Relaxed structures from a DFT study of Cu on Ga's site at the Ga core of the 90° Shockley partial in GaAs (F-43m)

They can include metastable forms and reference structures, such as a clean host or a free molecule. Learned potentials proposed many of the starting structures, and made any amorphous part.

The defect in the dipole's cell (As288CuGa287, charge -1, net moment 1 μB), relaxed in r2SCAN:
576
Lattice="19.6274 -19.6999 0.0151 21.968 19.6999 -0.0305 0 0 16.0337" pbc="T T T"
As 20.444 -16.829 0.025
Ga 22.734 -16 0.025
As 15.681 -13.541 0.021
As 22.627 -13.544 0.014
Ga 18.001 -12.717 0.021
As 10.982 -10.263 0.028
As 17.969 -10.256 0.012
Ga 13.316 -9.423 0.005
Ga 20.288 -9.438 0.007
As 20.32 -6.979 0.002
Ga 29.483 -6.219 0.006
Ga 8.622 -6.103 0.021
Ga 15.702 -6.137 0.001
As 36.212 -3.759 0.007
As 8.556 -3.635 0.025
Ga 3.828 -2.869 0.026
Ga 18.171 -2.869 -0.005
Ga 1.135 0.414 0.037
Ga 35.876 0.355 -0.015
As 35.443 2.814 0.015
As 7.656 2.896 0.001
Ga 37.751 3.698 0.005
As 16.674 6.148 -0.012
As 30.601 6.097 0.026
As 23.575 6.159 -0.01
Ga 32.942 6.945 0.009
Ga 18.971 6.971 -0.014
Ga 25.909 6.973 -0.004
As 19.011 9.426 -0.005
As 25.952 9.438 -0.003
Ga 14.433 10.225 0.015
Ga 21.311 10.257 -0.01
Ga 28.28 10.264 0.011
As 21.282 12.715 -0.008
As 28.267 12.735 0
Ga 16.679 13.5 -0.005
Ga 23.587 13.54 -0.008
As 23.489 15.996 -0.012
Ga 18.842 16.809 -0.009
As 3.484 -0.417 0.097
Ga 8.086 0.444 0.108
Ga 30.591 3.609 0.07
As 14.401 12.662 0.056
Ga 31.805 -3.006 0.157
Cu 13.946 0.61 0.159
As 32.287 -0.655 0.557
Ga 11.71 0.686 1.541
As 12.235 -3.61 1.878
As 28.745 -0.477 1.939
As 34.684 -0.519 1.914
Ga 24.305 0.421 1.92
As 10.979 2.997 1.931
Ga 8.709 7.021 1.946
As 16.987 -16.825 2.028
Ga 19.289 -15.993 2.029
As 19.175 -13.54 2.021
As 26.053 -13.5 1.993
Ga 14.472 -12.755 2.027
Ga 21.478 -12.719 2.016
As 14.468 -10.271 2.016
As 21.439 -10.264 2.008
As 28.31 -10.25 1.984
Ga 30.62 -9.491 1.994
Ga 9.815 -9.405 2.035
Ga 16.801 -9.439 2.018
Ga 23.739 -9.436 2.005
As 30.61 -7.068 1.995
As 16.838 -6.971 2.018
As 23.763 -6.984 1.999
As 9.826 -6.914 2.025
Ga 19.174 -6.155 2.008
Ga 26.067 -6.176 1.992
Ga 12.174 -6.084 1.957
As 5.049 -3.666 2.036
As 19.295 -3.696 2.007
As 26.153 -3.721 1.987
Ga 21.63 -2.862 1.991
Ga 28.456 -2.933 1.992
Ga 35.109 -2.917 2.022
Ga 14.649 -2.836 1.986
As 14.939 -0.41 1.994
As 21.943 -0.413 1.969
Ga 17.302 0.402 1.955
Ga 39.296 0.419 1.994
As 4.256 2.87 2.012
As 17.648 2.854 1.968
As 24.622 2.868 1.974
Ga 34.172 3.548 2.026
Ga 19.967 3.683 1.977
Ga 27.002 3.66 1.984
Ga 6.504 3.762 1.979
Ga 13.236 3.86 1.961
As 20.106 6.143 1.989
As 27.083 6.131 1.993
As 34.104 6.057 2.006
As 13.269 6.273 2.003
Ga 29.435 6.932 2.036
Ga 15.577 6.996 1.995
Ga 22.419 6.979 1.991
As 15.583 9.431 2.014
As 22.468 9.44 1.996
As 29.46 9.421 2.015
Ga 17.871 10.254 1.999
Ga 24.785 10.268 1.999
As 17.833 12.7 2.001
As 24.769 12.731 1.998
Ga 20.119 13.53 1.996
Ga 27.09 13.57 2.006
As 20.013 15.98 1.989
Ga 22.294 16.814 1.989
As 21.988 19.272 1.997
Ga 32.89 -6.255 2.096
Ga 7.375 -2.79 2.066
Ga 4.699 0.425 2.072
As 31.714 2.748 2.113
As 32.861 -3.828 2.181
As 7.104 -0.329 2.207
Ga 31.02 0.362 2.351
As 11.779 -0.396 3.768
Ga 11.178 -2.795 3.931
Ga 27.624 0.399 3.897
Ga 35.838 0.4 3.892
As 9.847 6.252 3.95
As 20.449 -16.829 4.031
Ga 22.739 -15.999 4.033
As 15.687 -13.544 4.026
As 22.625 -13.548 4.02
Ga 18.006 -12.721 4.023
Ga 24.913 -12.72 4.013
As 10.981 -10.273 4.032
As 17.975 -10.263 4.016
As 24.868 -10.274 4.006
Ga 27.162 -9.472 3.993
Ga 13.306 -9.403 4.014
Ga 20.292 -9.443 4.012
As 20.326 -6.986 4.005
As 27.159 -7.04 3.995
As 13.326 -6.917 3.995
Ga 29.468 -6.322 3.996
Ga 22.637 -6.155 4.001
Ga 15.681 -6.123 4.023
Ga 8.673 -6.019 4.037
As 29.465 -3.91 3.979
As 15.767 -3.66 4.027
As 22.75 -3.7 3.992
As 36.244 -3.749 4.02
As 8.696 -3.51 4.046
Ga 3.8 -2.878 4.027
Ga 18.138 -2.853 4.002
Ga 25.064 -2.878 3.986
As 3.482 -0.42 4.025
As 18.413 -0.402 4.001
As 25.324 -0.425 3.962
As 38.196 -0.428 3.992
Ga 1.157 0.417 4.008
Ga 20.791 0.418 3.976
As 28.143 2.822 4.011
As 35.443 2.844 4.02
As 14.275 2.876 3.957
As 21.117 2.867 3.977
As 7.577 3.002 4.01
Ga 16.571 3.684 3.989
Ga 23.46 3.695 3.976
Ga 37.762 3.698 3.997
Ga 9.852 3.825 3.971
As 16.675 6.141 4
As 23.582 6.158 3.989
Ga 32.942 6.932 4.012
Ga 12.137 7.04 4.005
Ga 18.974 6.964 3.995
Ga 25.917 6.979 3.992
As 19.009 9.418 3.999
As 12.13 9.463 4.005
As 25.965 9.451 3.998
Ga 14.441 10.215 4.024
Ga 21.308 10.252 4.001
Ga 28.298 10.291 4.01
As 21.277 12.708 4
As 28.306 12.776 4.006
Ga 16.692 13.506 4.012
Ga 23.579 13.532 4
As 23.47 15.987 3.995
Ga 18.871 16.819 3.998
Ga 14.075 0.4 4.098
Ga 30.578 3.588 4.108
As 30.597 6.081 4.064
As 14.424 12.644 4.057
Ga 31.683 -3.034 4.191
Ga 8.077 0.615 4.321
As 31.176 -0.631 4.701
Ga 10.293 0.617 5.385
As 28.869 -0.614 5.737
As 34.838 -0.463 5.929
As 10.947 2.935 5.93
As 16.977 -16.828 6.038
Ga 19.283 -16 6.037
As 19.17 -13.544 6.03
As 26.046 -13.5 6.033
Ga 14.513 -12.712 6.028
Ga 21.475 -12.725 6.026
As 21.436 -10.269 6.018
As 14.488 -10.244 6.015
As 28.31 -10.248 5.999
Ga 30.612 -9.465 6.024
Ga 9.817 -9.405 6.035
Ga 16.819 -9.433 6.02
Ga 23.735 -9.441 6.008
As 16.855 -6.975 6.011
As 23.757 -6.992 6.005
As 30.607 -7.038 6.025
As 9.829 -6.913 6.038
Ga 19.184 -6.153 6.006
Ga 26.061 -6.195 6
Ga 12.177 -6.069 6.018
As 5.005 -3.705 6.027
As 19.305 -3.696 5.992
As 26.132 -3.75 5.995
As 12.231 -3.581 6.021
Ga 28.434 -3.014 5.962
Ga 21.637 -2.863 5.993
Ga 35.097 -2.926 6.012
Ga 7.309 -2.819 6.032
As 21.932 -0.413 5.976
Ga 24.259 0.437 5.969
Ga 39.333 0.421 5.982
As 4.237 2.874 6.03
As 17.686 2.864 5.999
As 24.6 2.88 5.989
Ga 13.238 3.728 5.972
Ga 20.002 3.687 5.991
Ga 26.965 3.693 5.983
Ga 34.252 3.683 6.039
Ga 6.497 3.759 6.037
As 20.117 6.148 5.999
As 34.157 6.147 6.019
As 13.257 6.175 5.987
As 27.07 6.155 6.004
Ga 8.708 7.015 5.971
Ga 15.556 6.969 6.006
Ga 22.429 6.974 5.996
Ga 29.419 6.96 6.038
As 15.575 9.411 6.025
As 22.467 9.433 6.003
As 29.455 9.44 6.021
Ga 17.87 10.231 6.004
Ga 24.783 10.253 6.004
As 17.842 12.677 6.004
As 24.754 12.712 6.004
Ga 20.125 13.529 6.007
Ga 27.069 13.54 6.004
As 20.024 15.983 6.004
Ga 22.307 16.821 6.006
As 22.045 19.284 6.006
Ga 32.906 -6.271 6.074
As 32.877 -3.839 6.136
Ga 14.643 -2.794 6.056
As 6.759 -0.407 6.119
Ga 4.481 0.41 6.078
Ga 17.32 0.416 6.058
As 31.919 2.815 6.13
As 14.941 -0.344 6.225
Ga 32.588 0.429 6.397
As 10.2 -0.395 7.668
Ga 10.821 -2.785 7.928
As 25.475 -0.416 7.908
Ga 27.874 0.416 7.857
Ga 35.945 0.38 7.911
Ga 9.872 3.781 7.943
As 20.442 -16.829 8.047
Ga 22.728 -15.997 8.043
As 15.686 -13.539 8.038
As 22.628 -13.54 8.033
Ga 18.007 -12.719 8.037
Ga 24.907 -12.677 8.024
As 10.981 -10.259 8.044
As 17.974 -10.259 8.028
As 24.88 -10.233 8.016
Ga 13.316 -9.426 8.022
Ga 20.292 -9.438 8.022
Ga 27.181 -9.425 8.001
As 13.358 -6.953 7.999
As 20.325 -6.978 8.014
As 27.202 -6.979 8.006
Ga 22.64 -6.15 8.009
Ga 29.507 -6.186 8.02
Ga 8.599 -6.124 8.042
Ga 15.706 -6.149 8.018
As 36.235 -3.785 8.005
As 8.51 -3.666 8.046
As 15.833 -3.694 8.009
As 22.758 -3.69 7.999
As 29.565 -3.732 8.008
Ga 3.822 -2.872 8.049
Ga 18.189 -2.873 8.006
Ga 25.076 -2.86 7.99
As 18.535 -0.428 7.996
As 38.255 -0.433 7.997
Ga 20.847 0.422 7.984
As 35.455 2.821 8.032
As 7.634 2.877 8.012
As 21.133 2.872 8
As 28.177 2.855 7.964
As 14.361 3.008 8.005
Ga 23.464 3.706 7.997
Ga 37.767 3.703 8.021
Ga 16.643 3.755 8.007
As 30.6 6.098 8.038
As 9.842 6.214 7.965
As 16.709 6.191 8.011
As 23.577 6.162 8.006
Ga 12.14 6.99 7.989
Ga 19.002 6.996 8.007
Ga 25.909 6.972 8.012
Ga 32.94 6.951 8.02
As 12.135 9.421 7.994
As 19.023 9.443 8.014
As 25.947 9.433 8.014
Ga 14.432 10.215 8.03
Ga 21.322 10.264 8.01
Ga 28.274 10.255 8.027
As 21.286 12.717 8.013
As 28.25 12.719 8.016
Ga 16.694 13.475 8.005
Ga 23.589 13.539 8.013
As 23.486 15.993 8.012
Ga 18.861 16.801 8.008
As 3.482 -0.42 8.13
Ga 1.148 0.414 8.079
Ga 7.914 0.395 8.101
Ga 30.59 3.61 8.078
As 14.408 12.653 8.068
Ga 31.882 -3.009 8.198
Ga 13.89 0.627 8.29
As 32.442 -0.621 8.695
Ga 11.654 0.615 9.332
As 34.716 -0.609 9.782
As 12.251 -3.572 9.877
As 28.761 -0.467 9.927
Ga 24.32 0.426 9.932
As 10.974 2.937 9.92
As 16.992 -16.822 10.049
As 19.176 -13.539 10.041
As 26.049 -13.507 10.011
Ga 14.473 -12.754 10.042
Ga 21.48 -12.718 10.036
As 14.469 -10.271 10.033
As 21.441 -10.262 10.026
As 28.305 -10.247 9.999
Ga 30.614 -9.493 10.004
Ga 16.804 -9.444 10.033
Ga 23.741 -9.43 10.022
As 30.605 -7.07 10.009
As 16.845 -6.978 10.032
As 23.766 -6.978 10.014
As 9.834 -6.903 10.04
Ga 19.179 -6.158 10.021
Ga 26.071 -6.167 10.007
Ga 12.184 -6.055 9.967
As 19.308 -3.699 10.019
As 26.159 -3.711 9.997
Ga 35.11 -3.027 10.025
Ga 21.64 -2.859 10.003
Ga 28.464 -2.925 10.006
Ga 14.696 -2.81 9.992
As 21.969 -0.411 9.982
Ga 17.505 0.411 10.024
Ga 39.292 0.424 10.025
As 4.245 2.866 10.031
As 17.713 2.871 10.01
As 24.627 2.873 9.992
Ga 34.157 3.563 10.029
Ga 20.013 3.7 10.01
Ga 27.004 3.664 10.001
Ga 6.494 3.75 9.988
Ga 13.217 3.826 9.987
As 27.085 6.135 10.01
As 34.101 6.067 10.018
As 13.271 6.246 10.01
As 20.124 6.157 10.012
Ga 29.435 6.94 10.049
Ga 8.7 7.025 9.959
Ga 15.576 6.991 10.017
Ga 22.433 6.986 10.013
As 15.583 9.426 10.03
As 22.473 9.444 10.017
As 29.464 9.428 10.03
Ga 17.872 10.25 10.02
Ga 24.788 10.268 10.019
As 17.833 12.697 10.024
As 24.767 12.729 10.02
Ga 20.121 13.527 10.018
Ga 27.086 13.564 10.026
As 20.013 15.98 10.015
Ga 22.296 16.816 10.015
As 21.99 19.274 10.039
Ga 19.297 -15.992 10.053
Ga 9.819 -9.395 10.052
Ga 32.894 -6.297 10.114
As 5.038 -3.675 10.058
Ga 7.358 -2.799 10.096
As 15.22 -0.399 10.058
Ga 4.678 0.421 10.115
As 31.702 2.768 10.133
As 32.857 -3.871 10.224
As 7.058 -0.344 10.253
Ga 31.02 0.386 10.403
As 11.803 -0.369 11.643
Ga 11.207 -2.75 11.941
Ga 27.639 0.397 11.906
Ga 9.847 3.823 11.931
As 15.678 -13.55 12.043
As 22.625 -13.549 12.041
Ga 18.001 -12.725 12.041
Ga 24.914 -12.722 12.03
As 10.984 -10.267 12.048
As 17.972 -10.266 12.035
As 24.866 -10.275 12.024
Ga 27.16 -9.473 12.01
Ga 13.307 -9.395 12.028
Ga 20.289 -9.444 12.029
As 20.324 -6.986 12.023
As 27.154 -7.041 12.012
As 13.331 -6.907 12.003
Ga 29.464 -6.328 12.013
Ga 22.636 -6.153 12.017
Ga 15.688 -6.117 12.03
As 29.453 -3.915 11.994
As 15.789 -3.657 12.033
As 22.75 -3.697 12.009
Ga 18.164 -2.854 12.017
Ga 25.063 -2.873 11.999
As 25.332 -0.42 11.977
As 38.083 -0.431 11.962
Ga 20.867 0.419 12.019
Ga 35.691 0.404 11.95
As 28.142 2.824 12.028
As 14.282 2.871 11.969
As 21.139 2.872 12.014
As 35.417 2.851 12.023
As 7.58 2.987 12.015
Ga 16.573 3.684 12.01
Ga 23.474 3.7 12.004
Ga 37.756 3.69 12.012
As 16.679 6.142 12.019
As 23.591 6.162 12.012
As 9.845 6.25 11.952
Ga 32.941 6.938 12.031
Ga 12.134 7.041 12.002
Ga 18.976 6.967 12.015
Ga 25.924 6.983 12.013
As 19.01 9.422 12.021
As 12.126 9.463 12.011
As 25.971 9.454 12.018
Ga 14.44 10.204 12.042
Ga 21.309 10.254 12.02
Ga 28.303 10.296 12.028
As 21.277 12.71 12.023
As 28.315 12.781 12.022
Ga 16.687 13.497 12.036
Ga 23.58 13.534 12.021
As 23.473 15.989 12.02
Ga 18.85 16.817 12.012
As 20.454 -16.83 12.057
Ga 22.745 -16.001 12.056
Ga 8.683 -6.008 12.051
As 36.228 -3.754 12.06
As 8.717 -3.501 12.056
Ga 3.805 -2.877 12.053
As 3.498 -0.418 12.085
As 18.531 -0.413 12.061
Ga 1.162 0.416 12.054
Ga 14.107 0.385 12.068
Ga 30.567 3.611 12.13
As 30.593 6.097 12.08
As 14.422 12.629 12.081
Ga 31.668 -3.043 12.221
Ga 8.117 0.604 12.33
As 31.139 -0.638 12.694
Ga 10.383 0.642 13.317
As 28.851 -0.63 13.757
As 10.944 2.967 13.904
As 19.164 -13.547 14.049
As 26.054 -13.503 14.048
Ga 14.508 -12.71 14.047
Ga 21.471 -12.728 14.044
As 21.431 -10.272 14.036
As 28.31 -10.255 14.014
As 14.486 -10.242 14.03
Ga 30.61 -9.473 14.035
Ga 16.816 -9.428 14.037
Ga 23.731 -9.445 14.025
As 16.852 -6.968 14.027
As 23.75 -6.996 14.022
As 30.598 -7.048 14.041
Ga 19.183 -6.152 14.026
Ga 26.053 -6.202 14.017
Ga 12.187 -6.053 14.026
As 26.114 -3.756 14.01
As 5.027 -3.695 14.046
As 19.305 -3.697 14.02
As 12.265 -3.569 14.02
Ga 28.414 -3.032 13.982
Ga 21.639 -2.864 14.017
Ga 35.06 -2.918 14.048
Ga 7.341 -2.817 14.046
As 34.751 -0.46 13.998
As 21.958 -0.416 14.028
Ga 17.303 0.395 14.039
Ga 24.282 0.433 14.005
Ga 39.247 0.414 13.986
As 17.663 2.849 14.023
As 24.608 2.879 14.015
Ga 19.979 3.683 14.014
Ga 26.97 3.691 14.009
Ga 6.517 3.758 14.044
Ga 13.229 3.758 13.968
As 20.112 6.143 14.018
As 34.154 6.144 14.035
As 13.252 6.199 13.986
As 27.074 6.155 14.025
Ga 8.715 7.009 13.98
Ga 15.552 6.974 14.022
Ga 22.425 6.973 14.015
As 15.575 9.414 14.045
As 22.469 9.433 14.021
As 29.46 9.446 14.04
Ga 17.866 10.237 14.025
Ga 24.786 10.256 14.021
As 17.835 12.685 14.033
As 24.763 12.717 14.021
Ga 20.117 13.535 14.024
Ga 27.081 13.548 14.021
As 20.011 15.991 14.021
Ga 22.295 16.825 14.021
As 21.986 19.284 14.01
As 16.965 -16.829 14.052
Ga 19.277 -16.004 14.054
Ga 9.822 -9.399 14.054
As 9.841 -6.905 14.05
Ga 32.895 -6.28 14.092
Ga 14.677 -2.749 14.052
Ga 4.555 0.417 14.122
As 31.897 2.83 14.139
As 4.257 2.874 14.051
Ga 34.233 3.678 14.065
Ga 29.421 6.966 14.062
As 32.851 -3.855 14.16
As 6.865 -0.395 14.185
As 14.933 -0.318 14.22
Ga 32.467 0.433 14.419
As 10.491 -0.327 15.687
Ga 10.892 -2.772 15.946
As 25.486 -0.424 15.942
Ga 27.886 0.408 15.893
Ga 9.892 3.79 15.938
Ga 24.907 -12.683 16.037
As 24.874 -10.243 16.031
Ga 27.175 -9.444 16.018
As 13.356 -6.951 16.013
As 27.183 -7.004 16.024
Ga 22.636 -6.154 16.029
As 29.518 -3.78 16.023
As 15.815 -3.683 16.029
As 22.754 -3.694 16.023
Ga 25.074 -2.865 16.014
As 18.478 -0.424 16.019
As 38.207 -0.432 16.016
Ga 20.808 0.417 16.013
As 28.181 2.849 15.987
As 14.212 2.927 16.002
As 21.118 2.865 16.016
Ga 16.513 3.694 16.004
Ga 23.454 3.702 16.016
As 9.855 6.221 15.981
Ga 12.149 7.002 16
As 12.136 9.43 16.011
